Relaxed structures from a DFT study of the aqueous cleavage of the Si-H bond of Si(SiH3)3-H (a cluster model of silicon) by OH⁻; 3 further explicit waters

They can include metastable forms and fragments. Learned potentials proposed many of the starting structures.

The reactants' complex (17 H, 4 O and 4 Si atoms, charge -1, singlet), relaxed in B3LYP-D4 in a continuum of water:
25
pbc="F F F"
Si -0.542 -0.854 -2.129
Si 1.06 0.256 -0.825
Si 3.046 0.436 -2.061
Si 0.314 2.415 -0.295
H 1.334 -0.508 0.422
O -0.649 -3.057 0.835
O -3.237 0.318 1.068
O 0.384 0.685 3.101
O -1.403 -1.053 2.323
H -1.847 -0.959 -1.429
H -0.746 -0.086 -3.387
H -0.08 -2.22 -2.489
H 4.093 1.156 -1.287
H 2.789 1.193 -3.315
H 3.574 -0.906 -2.425
H 1.285 3.111 0.59
H 0.179 3.203 -1.55
H -1.01 2.392 0.38
H -1.364 -3.196 0.198
H -2.79 1.12 0.765
H -2.519 -0.209 1.562
H -0.298 -0.005 2.792
H 1.195 0.461 2.623
H -1.808 -1.417 3.124
H -0.96 -2.276 1.412

The products' complex (17 H, 4 O and 4 Si atoms, charge -1, singlet), relaxed in B3LYP-D4 in a continuum of water:
25
pbc="F F F"
Si 2.9 -0.154 0.095
Si 0.57 -0.236 -0.287
Si 0.26 0.622 -2.466
Si 0.03 -2.531 -0.414
H -3.613 -0.316 -0.671
O -0.281 0.559 0.841
O -2.007 -0.852 2.27
O -1.901 2.482 0.007
O 1.067 1.823 2.736
H 3.415 1.244 0.108
H 3.279 -0.775 1.396
H 3.634 -0.887 -0.977
H -1.156 0.524 -2.92
H 1.092 -0.136 -3.445
H 0.656 2.055 -2.565
H 0.874 -3.207 -1.441
H -1.393 -2.761 -0.79
H 0.264 -3.232 0.881
H -1.294 1.75 0.324
H -1.471 -1.377 2.882
H -1.342 -0.322 1.74
H -3.056 -0.179 -1.171
H -2.631 2.014 -0.424
H 0.558 1.358 2.007
H 1.546 2.533 2.285

An intermediate (17 H, 4 O and 4 Si atoms, charge -1, singlet), relaxed in B3LYP-D4 in a continuum of water:
25
pbc="F F F"
Si 1.867 0.974 -1.743
Si 1.151 0.348 0.397
Si 2.079 2.622 1.176
Si -0.96 1.159 1.005
H 2.142 -0.204 1.376
O -1.408 -1.432 -1.873
O 0.527 -1.338 -0.017
O -3.311 -2.556 -0.248
O -1.223 -2.606 1.696
H 3.292 1.417 -1.752
H 1.06 2.139 -2.208
H 1.751 -0.069 -2.809
H 1.8 3.904 0.432
H 1.726 2.999 2.595
H 3.587 2.598 1.223
H -1.038 1.364 2.481
H -2.154 0.341 0.637
H -1.153 2.5 0.383
H -1.112 -1.994 -2.605
H 1.237 -1.968 -0.219
H -0.645 -1.413 -1.23
H -2.685 -2.143 -0.896
H -3.96 -1.863 -0.055
H -2.018 -2.629 1.123
H -0.553 -2.151 1.13
